Relaxed crystal structures

La5AsS4 (I4/mmm), relaxed in r2SCAN+rVV10:
{"group": "I4/mmm", "cell": {"a": 4.196, "c": 29.651}, "sites": [["La", "2a", 0, 0, 0], ["La", "4e", 0, 0, 0.2009], ["La", "4e", 0, 0, 0.3984], ["As", "2b", 0, 0, 0.5], ["S", "4e", 0, 0, 0.1011], ["S", "4e", 0, 0, 0.2994]]}

K3La2AsS2 (R-3m), relaxed in r2SCAN+rVV10:
{"group": "R-3m", "cell": {"a": 4.318, "c": 57.264}, "sites": [["As", "3a", 0, 0, 0], ["La", "6c", 0, 0, 0.3645], ["S", "6c", 0, 0, 0.7254], ["K", "6c", 0, 0, 0.0925], ["K", "3b", 0, 0, 0.5]]}

K3La2AsS2 (R-3m), relaxed in r2SCAN:
{"group": "R-3m", "cell": {"a": 4.339, "c": 57.773}, "sites": [["As", "3a", 0, 0, 0], ["La", "6c", 0, 0, 0.3643], ["S", "6c", 0, 0, 0.7249], ["K", "6c", 0, 0, 0.0919], ["K", "3b", 0, 0, 0.5]]}

K5La3As2S2 (P-3m1), relaxed in r2SCAN+rVV10:
{"group": "P-3m1", "cell": {"a": 4.354, "c": 30.541}, "sites": [["La", "1a", 0, 0, 0], ["As", "2d", "1/3", "2/3", 0.0589], ["La", "2d", "1/3", "2/3", 0.8839], ["S", "2c", 0, 0, 0.1681], ["K", "2d", "1/3", "2/3", 0.2298], ["K", "2d", "1/3", "2/3", 0.6317], ["K", "1b", 0, 0, 0.5]]}
